Relaxed crystal structures

AgBiCl4 (C2/c), relaxed in r2SCAN:
{"group": "C2/c", "cell": {"a": 8.008, "b": 16.007, "c": 6.883, "beta": 120.99}, "sites": [["Ag", "4e", 0, 0.0602, 0.25], ["Bi", "4e", 0, 0.8123, 0.25], ["Cl", "8f", 0.2082, 0.0713, 0.7091], ["Cl", "8f", 0.2261, 0.1859, 0.2126]]}

AgBiCl4 (P2/c), relaxed in r2SCAN:
{"group": "P2/c", "cell": {"a": 6.247, "b": 7.756, "c": 6.839, "beta": 91.97}, "sites": [["Bi", "2e", 0, 0.1613, 0.25], ["Ag", "2f", 0.5, 0.646, 0.25], ["Cl", "4g", 0.2452, 0.116, 0.9282], ["Cl", "4g", 0.2569, 0.3883, 0.4168]]}

BiMoO4 (Pna21), relaxed in r2SCAN:
{"group": "Pna2_1", "cell": {"a": 5.568, "b": 4.898, "c": 11.861}, "sites": [["Bi", "4a", 0.4888, 0.4766, 0.006], ["Mo", "4a", 0.3738, 0.0045, 0.2584], ["O", "4a", 0.3303, 0.1624, 0.1112], ["O", "4a", 0.1212, 0.7324, 0.2188], ["O", "4a", 0.0946, 0.2263, 0.3147], ["O", "4a", 0.3471, 0.8478, 0.4179]]}
